Relaxed structures from a DFT study of atomic H adsorbed on hydroxylated α-Al2O3(0001), with 5.1 terminal OH and 5.1 bridging OH per nm²

They can include metastable forms and reference structures, such as a clean host or a free molecule. Learned potentials proposed many of the starting structures, and made any amorphous part.

A slab (Al56H29O98, net moment 1 μB), relaxed in r2SCAN+rVV10 with the first 56 atoms held:
183
Lattice="12.5758 0 0 -6.2879 10.891 0 0 0 29" pbc="T T F"
H 12.078 0.426 5.001
H 7.579 1.984 5.002
H 3.086 3.545 5.004
H -1.402 5.098 5.001
H 6.686 6.653 5.001
H 2.189 8.203 5
H -2.3 9.76 5
O 7.993 1.371 5.608
O 3.509 2.935 5.607
O -0.982 4.489 5.608
O 7.103 6.043 5.608
O 2.608 7.595 5.608
O -1.886 9.149 5.608
O 6.199 10.703 5.608
H 1.772 1.181 7.071
H 9.855 2.739 7.071
H 5.361 4.297 7.069
H 0.868 5.855 7.068
H -3.622 7.409 7.069
H 4.464 8.963 7.069
H -0.028 10.52 7.068
Al 7.934 1.521 7.303
Al 3.443 3.078 7.303
Al -1.048 4.633 7.303
Al 7.036 6.189 7.303
Al 2.545 7.744 7.303
Al -1.947 9.3 7.302
Al 6.138 10.855 7.303
O 1.209 1.086 7.858
O 9.293 2.642 7.858
O 4.803 4.198 7.859
O 0.311 5.755 7.858
O -4.18 7.31 7.858
O 3.904 8.866 7.857
O -0.588 10.422 7.856
O 10.981 0.625 8.012
O 3.784 1.529 8.037
O 6.489 2.181 8.012
O -0.707 3.085 8.038
O 1.997 3.737 8.011
O 7.378 4.64 8.038
O -2.493 5.293 8.012
O 2.887 6.196 8.038
O 5.591 6.848 8.012
O -1.605 7.752 8.038
O 1.1 8.405 8.012
O 6.479 9.307 8.038
O -3.392 9.96 8.012
O 1.988 10.864 8.038
Al 5.336 1.127 8.858
Al 0.845 2.683 8.858
Al 8.929 4.239 8.858
Al 4.438 5.795 8.858
Al -0.054 7.351 8.858
Al -4.545 8.906 8.858
Al 3.539 10.462 8.858
Al 2.732 0.522 9.201
Al 10.816 2.078 9.201
Al 6.325 3.633 9.203
Al 1.834 5.188 9.203
Al -2.657 6.743 9.204
Al 5.427 8.3 9.203
Al 0.935 9.855 9.202
O 4.305 0.078 10.097
O 6.747 0.547 10.128
O 9.606 0.964 10.14
O -0.189 1.637 10.092
O 2.255 2.105 10.124
O 5.117 2.52 10.138
O 7.897 3.192 10.099
O 10.336 3.661 10.127
O 0.625 4.077 10.14
O 3.408 4.748 10.096
O 5.849 5.218 10.131
O 8.709 5.634 10.142
O -1.085 6.302 10.101
O 1.356 6.77 10.129
O 4.218 7.188 10.143
O 7 7.858 10.1
O -3.135 8.326 10.13
O -0.274 8.742 10.141
O 2.507 9.414 10.098
O 4.948 9.884 10.127
O -4.764 10.297 10.138
Al 12.562 0.01 10.944
Al 8.07 1.562 10.954
Al 3.578 3.116 10.952
Al -0.915 4.669 10.96
Al 7.172 6.227 10.957
Al 2.677 7.782 10.954
Al -1.812 9.338 10.953
Al 5.408 1.03 11.459
Al 0.914 2.595 11.464
Al 9 4.142 11.463
Al 4.506 5.698 11.464
Al 0.016 7.246 11.466
Al -4.478 8.811 11.461
Al 3.607 10.368 11.458
O 8.359 0.07 12.278
O 11.217 0.49 12.286
O 1.084 0.958 12.297
O 3.872 1.627 12.27
O 6.731 2.042 12.287
O 9.172 2.51 12.322
O -0.634 3.184 12.265
O 2.246 3.599 12.283
O 4.685 4.066 12.315
O 7.463 4.742 12.278
O -2.256 5.155 12.291
O 0.191 5.619 12.329
O 2.969 6.289 12.283
O 5.833 6.717 12.296
O 8.272 7.186 12.333
O -1.524 7.846 12.283
O 1.338 8.263 12.29
O 3.777 8.738 12.317
O 6.556 9.406 12.271
O -3.15 9.82 12.287
O -0.708 10.289 12.319
Al 2.655 0.526 13.202
Al 10.749 2.076 13.225
Al 6.252 3.627 13.215
Al 1.761 5.163 13.244
Al -2.728 6.73 13.223
Al 5.344 8.304 13.208
Al 0.863 9.847 13.219
Al -6.246 10.824 13.534
Al 8.141 1.464 13.553
Al 3.649 3.023 13.552
Al -0.833 4.561 13.563
Al 7.239 6.135 13.561
Al 2.745 7.68 13.551
Al -1.741 9.242 13.552
O -4.697 10.407 14.339
O 6.989 0.411 14.409
O 9.69 1.059 14.386
O 2.503 1.962 14.393
O 5.202 2.611 14.379
O -2.009 3.528 14.408
O 0.706 4.122 14.373
O 6.084 5.079 14.403
O 8.788 5.73 14.388
O 1.597 6.63 14.414
O 4.302 7.29 14.376
O -2.895 8.193 14.424
O -0.192 8.835 14.382
O 5.196 9.756 14.406
O -0.306 1.534 14.546
O 7.769 3.059 14.559
O 3.289 4.606 14.575
O -1.208 6.165 14.567
O 6.891 7.724 14.618
O 2.382 9.279 14.557
O -2.107 10.828 14.559
Al 5.535 1.062 15.11
Al 9.123 4.18 15.117
Al 4.636 5.739 15.116
Al 0.151 7.287 15.118
Al -4.344 8.879 15.079
Al 3.74 10.399 15.113
H 11.702 1.39 15.319
Al 1.114 2.604 15.258
H 7.2 2.965 15.34
H 1.827 9.179 15.348
H 2.743 4.4 15.376
H -1.757 6.055 15.36
H 6.286 7.619 15.371
H -2.643 10.712 15.361
H 1.395 0.241 16.702
O -4.339 9.376 16.737
O 1.095 1.186 16.755
O 5.447 1.163 16.813
O 9.048 4.316 16.816
O 4.687 5.975 16.806
O 0.087 7.431 16.817
O 3.659 10.518 16.813
H 5.923 0.562 17.386
H 9.425 3.67 17.413
H 5.083 5.34 17.402
H 0.536 6.816 17.396
H 4.031 9.864 17.403
H -4.002 8.871 17.477
H 1.479 1.573 17.552

A slab (Al56H29O98, net moment 1 μB), relaxed in r2SCAN+rVV10 with the first 56 atoms held:
183
Lattice="12.5758 0 0 -6.2879 10.891 0 0 0 29" pbc="T T F"
H 12.078 0.426 5.001
H 7.579 1.984 5.002
H 3.086 3.545 5.004
H -1.402 5.098 5.001
H 6.686 6.653 5.001
H 2.189 8.203 5
H -2.3 9.76 5
O 7.993 1.371 5.608
O 3.509 2.935 5.607
O -0.982 4.489 5.608
O 7.103 6.043 5.608
O 2.608 7.595 5.608
O -1.886 9.149 5.608
O 6.199 10.703 5.608
H 1.772 1.181 7.071
H 9.855 2.739 7.071
H 5.361 4.297 7.069
H 0.868 5.855 7.068
H -3.622 7.409 7.069
H 4.464 8.963 7.069
H -0.028 10.52 7.068
Al 7.934 1.521 7.303
Al 3.443 3.078 7.303
Al -1.048 4.633 7.303
Al 7.036 6.189 7.303
Al 2.545 7.744 7.303
Al -1.947 9.3 7.302
Al 6.138 10.855 7.303
O 1.209 1.086 7.858
O 9.293 2.642 7.858
O 4.803 4.198 7.859
O 0.311 5.755 7.858
O -4.18 7.31 7.858
O 3.904 8.866 7.857
O -0.588 10.422 7.856
O 10.981 0.625 8.012
O 3.784 1.529 8.037
O 6.489 2.181 8.012
O -0.707 3.085 8.038
O 1.997 3.737 8.011
O 7.378 4.64 8.038
O -2.493 5.293 8.012
O 2.887 6.196 8.038
O 5.591 6.848 8.012
O -1.605 7.752 8.038
O 1.1 8.405 8.012
O 6.479 9.307 8.038
O -3.392 9.96 8.012
O 1.988 10.864 8.038
Al 5.336 1.127 8.858
Al 0.845 2.683 8.858
Al 8.929 4.239 8.858
Al 4.438 5.795 8.858
Al -0.054 7.351 8.858
Al -4.545 8.906 8.858
Al 3.539 10.462 8.858
Al 2.732 0.521 9.202
Al 10.816 2.076 9.203
Al 6.325 3.632 9.203
Al 1.834 5.188 9.202
Al -2.658 6.744 9.202
Al 5.427 8.3 9.203
Al 0.936 9.856 9.203
O 4.305 0.08 10.097
O 6.746 0.549 10.129
O 9.607 0.963 10.14
O -0.187 1.635 10.097
O 2.255 2.104 10.128
O 5.117 2.52 10.141
O 7.897 3.191 10.098
O 10.338 3.66 10.127
O 0.625 4.076 10.14
O 3.407 4.746 10.099
O 5.847 5.215 10.129
O 8.709 5.631 10.14
O -1.085 6.303 10.098
O 1.356 6.772 10.128
O 4.218 7.187 10.14
O 6.999 7.858 10.098
O -3.136 8.327 10.127
O -0.274 8.744 10.14
O 2.507 9.415 10.098
O 4.949 9.883 10.128
O -4.766 10.299 10.139
Al 12.56 0.004 10.954
Al 8.069 1.562 10.956
Al 3.579 3.115 10.955
Al -0.914 4.672 10.953
Al 7.171 6.227 10.955
Al 2.68 7.783 10.954
Al -1.813 9.34 10.951
Al 5.406 1.033 11.462
Al 0.915 2.587 11.461
Al 8.997 4.143 11.462
Al 4.509 5.695 11.465
Al 0.016 7.255 11.461
Al -4.477 8.81 11.46
Al 3.608 10.366 11.462
O 8.357 0.07 12.281
O 11.221 0.488 12.287
O 1.086 0.956 12.318
O 3.866 1.627 12.275
O 6.727 2.042 12.296
O 9.174 2.509 12.312
O -0.623 3.184 12.273
O 2.238 3.601 12.288
O 4.683 4.066 12.327
O 7.459 4.737 12.279
O -2.253 5.157 12.287
O 0.188 5.625 12.319
O 2.969 6.294 12.277
O 5.83 6.712 12.289
O 8.272 7.181 12.318
O -1.523 7.85 12.275
O 1.339 8.267 12.288
O 3.781 8.736 12.319
O 6.561 9.406 12.276
O -3.152 9.823 12.284
O -0.708 10.293 12.32
Al 2.658 0.514 13.217
Al 10.743 2.072 13.215
Al 6.257 3.623 13.243
Al 1.759 5.184 13.219
Al -2.734 6.739 13.218
Al 5.352 8.294 13.219
Al 0.862 9.85 13.222
Al -1.744 9.244 13.547
Al 8.142 1.471 13.554
Al 3.642 3.023 13.552
Al -0.844 4.578 13.552
Al 7.238 6.133 13.552
Al 2.748 7.688 13.552
Al -6.235 10.8 13.553
O 6.988 0.417 14.42
O 9.691 1.058 14.379
O 2.49 1.969 14.405
O 5.182 2.612 14.393
O -1.996 3.523 14.399
O 0.705 4.172 14.379
O 6.085 5.085 14.41
O 8.789 5.73 14.375
O 1.593 6.638 14.406
O 4.296 7.284 14.38
O -2.896 8.194 14.403
O -0.197 8.842 14.379
O 5.189 9.748 14.407
O -4.685 10.394 14.379
O -2.114 10.841 14.544
O -0.312 1.504 14.561
O 7.781 3.061 14.551
O 3.279 4.618 14.565
O -1.21 6.17 14.57
O 6.873 7.728 14.562
O 2.38 9.282 14.561
Al 5.535 1.067 15.111
Al 1.045 2.625 15.117
Al 9.132 4.183 15.109
Al 4.639 5.738 15.119
Al 0.147 7.296 15.117
Al -4.342 8.848 15.116
Al 3.741 10.402 15.116
H 11.702 1.405 15.348
H -2.661 10.734 15.341
H 7.29 2.874 15.4
H 2.721 4.515 15.355
H -1.765 6.056 15.36
H 6.318 7.625 15.353
H 1.836 9.17 15.358
H 6.617 2.295 16.678
O 5.316 1.025 16.835
O 0.984 2.771 16.812
O 9.128 4.367 16.802
O 4.576 5.884 16.815
O 0.105 7.47 16.811
O -4.402 8.992 16.811
O 3.661 10.536 16.811
H 5.8 0.403 17.385
H 1.389 2.15 17.415
H 9.54 3.747 17.402
H 5.024 5.291 17.416
H 0.516 6.856 17.419
H -3.988 8.372 17.411
H 4.083 9.925 17.414

A slab (Al56H29O98, net moment 1 μB), relaxed in r2SCAN+rVV10 with the first 56 atoms held:
183
Lattice="12.5758 0 0 -6.2879 10.891 0 0 0 29" pbc="T T F"
H 12.08 0.43 5
H 7.58 1.98 5
H 3.09 3.54 5
H -1.4 5.1 5
H 6.69 6.65 5
H 2.19 8.2 5
H -2.3 9.76 5
O 7.99 1.37 5.61
O 3.51 2.94 5.61
O -0.98 4.49 5.61
O 7.1 6.04 5.61
O 2.61 7.6 5.61
O -1.89 9.15 5.61
O 6.2 10.7 5.61
H 1.77 1.18 7.07
H 9.86 2.74 7.07
H 5.36 4.3 7.07
H 0.87 5.86 7.07
H -3.62 7.41 7.07
H 4.46 8.96 7.07
H -0.03 10.52 7.07
Al 7.93 1.52 7.3
Al 3.44 3.08 7.3
Al -1.05 4.63 7.3
Al 7.04 6.19 7.3
Al 2.54 7.74 7.3
Al -1.95 9.3 7.3
Al 6.14 10.86 7.3
O 1.21 1.09 7.86
O 9.29 2.64 7.86
O 4.8 4.2 7.86
O 0.31 5.76 7.86
O -4.18 7.31 7.86
O 3.9 8.87 7.86
O -0.59 10.42 7.86
O 10.98 0.62 8.01
O 3.78 1.53 8.04
O 6.49 2.18 8.01
O -0.71 3.08 8.04
O 2 3.74 8.01
O 7.38 4.64 8.04
O -2.49 5.29 8.01
O 2.89 6.2 8.04
O 5.59 6.85 8.01
O -1.6 7.75 8.04
O 1.1 8.4 8.01
O 6.48 9.31 8.04
O -3.39 9.96 8.01
O 1.99 10.86 8.04
Al 5.34 1.13 8.86
Al 0.84 2.68 8.86
Al 8.93 4.24 8.86
Al 4.44 5.8 8.86
Al -0.05 7.35 8.86
Al -4.54 8.91 8.86
Al 3.54 10.46 8.86
Al 2.734 0.523 9.205
Al 10.814 2.073 9.204
Al 6.325 3.634 9.203
Al 1.836 5.188 9.202
Al -2.654 6.744 9.203
Al 5.429 8.302 9.202
Al 0.937 9.854 9.203
O 4.306 0.08 10.099
O 6.747 0.549 10.129
O 9.607 0.963 10.142
O -0.188 1.634 10.098
O 2.254 2.105 10.129
O 5.117 2.521 10.14
O 7.897 3.192 10.099
O 10.339 3.659 10.129
O 0.624 4.075 10.139
O 3.408 4.749 10.099
O 5.849 5.218 10.129
O 8.711 5.633 10.14
O -1.084 6.302 10.1
O 1.358 6.771 10.13
O 4.22 7.189 10.143
O 7.001 7.86 10.098
O -3.133 8.329 10.128
O -0.271 8.743 10.142
O 2.508 9.414 10.1
O 4.95 9.883 10.13
O -4.762 10.301 10.141
Al 12.561 0.004 10.955
Al 8.07 1.561 10.955
Al 3.578 3.118 10.953
Al -0.913 4.671 10.955
Al 7.173 6.23 10.954
Al 2.681 7.783 10.957
Al -1.809 9.34 10.955
Al 5.407 1.031 11.463
Al 0.915 2.587 11.462
Al 8.999 4.143 11.463
Al 4.509 5.7 11.463
Al 0.018 7.254 11.463
Al -4.474 8.811 11.463
Al 3.61 10.365 11.464
O 8.359 0.071 12.277
O 11.221 0.488 12.289
O 1.087 0.957 12.319
O 3.868 1.627 12.276
O 6.73 2.044 12.289
O 9.172 2.512 12.321
O -0.624 3.182 12.276
O 2.239 3.6 12.287
O 4.681 4.068 12.319
O 7.461 4.739 12.278
O -2.252 5.155 12.289
O 0.19 5.623 12.32
O 2.971 6.295 12.278
O 5.833 6.712 12.29
O 8.275 7.179 12.319
O -1.521 7.85 12.277
O 1.341 8.267 12.29
O 3.783 8.735 12.323
O 6.563 9.406 12.277
O -3.15 9.823 12.289
O -0.709 10.292 12.32
Al 2.659 0.515 13.219
Al 10.744 2.07 13.22
Al 6.251 3.627 13.22
Al 1.762 5.182 13.221
Al -2.73 6.739 13.22
Al 5.355 8.294 13.224
Al 0.863 9.85 13.221
Al 8.139 1.465 13.554
Al 3.648 3.021 13.552
Al -0.843 4.577 13.553
Al 7.241 6.133 13.554
Al 2.751 7.689 13.556
Al -1.741 9.245 13.555
Al -6.233 10.801 13.554
O 6.986 0.413 14.407
O 9.689 1.06 14.38
O 2.495 1.969 14.406
O 5.197 2.616 14.379
O -1.996 3.524 14.406
O 0.706 4.17 14.38
O 6.087 5.083 14.409
O 8.791 5.726 14.379
O 1.597 6.636 14.407
O 4.3 7.282 14.384
O -2.895 8.192 14.407
O -0.192 8.838 14.381
O 5.19 9.749 14.408
O -4.683 10.396 14.377
O -0.311 1.504 14.563
O 7.773 3.06 14.567
O 3.279 4.615 14.556
O -1.209 6.171 14.564
O 6.877 7.731 14.559
O 2.384 9.283 14.566
O -2.107 10.839 14.566
Al 5.54 1.07 15.118
Al 1.05 2.624 15.118
Al 9.135 4.18 15.116
Al 4.638 5.734 15.119
Al 0.151 7.292 15.119
Al -4.34 8.851 15.117
Al 3.744 10.405 15.119
H 11.712 1.399 15.356
H 7.218 2.956 15.357
H 2.732 4.511 15.353
H -1.763 6.067 15.357
H 6.34 7.611 15.36
H 1.83 9.179 15.358
H -2.662 10.735 15.357
O 5.483 1.224 16.812
O 0.985 2.768 16.813
O 9.087 4.331 16.812
O 4.525 5.849 16.815
O 0.088 7.438 16.813
O -4.397 9.02 16.811
O 3.683 10.555 16.814
H 7.32 6.219 17.012
H 5.896 0.612 17.419
H 1.404 2.158 17.418
H 9.501 3.72 17.421
H 4.943 5.24 17.422
H 0.51 6.828 17.417
H -4.005 8.397 17.421
H 4.102 9.946 17.42
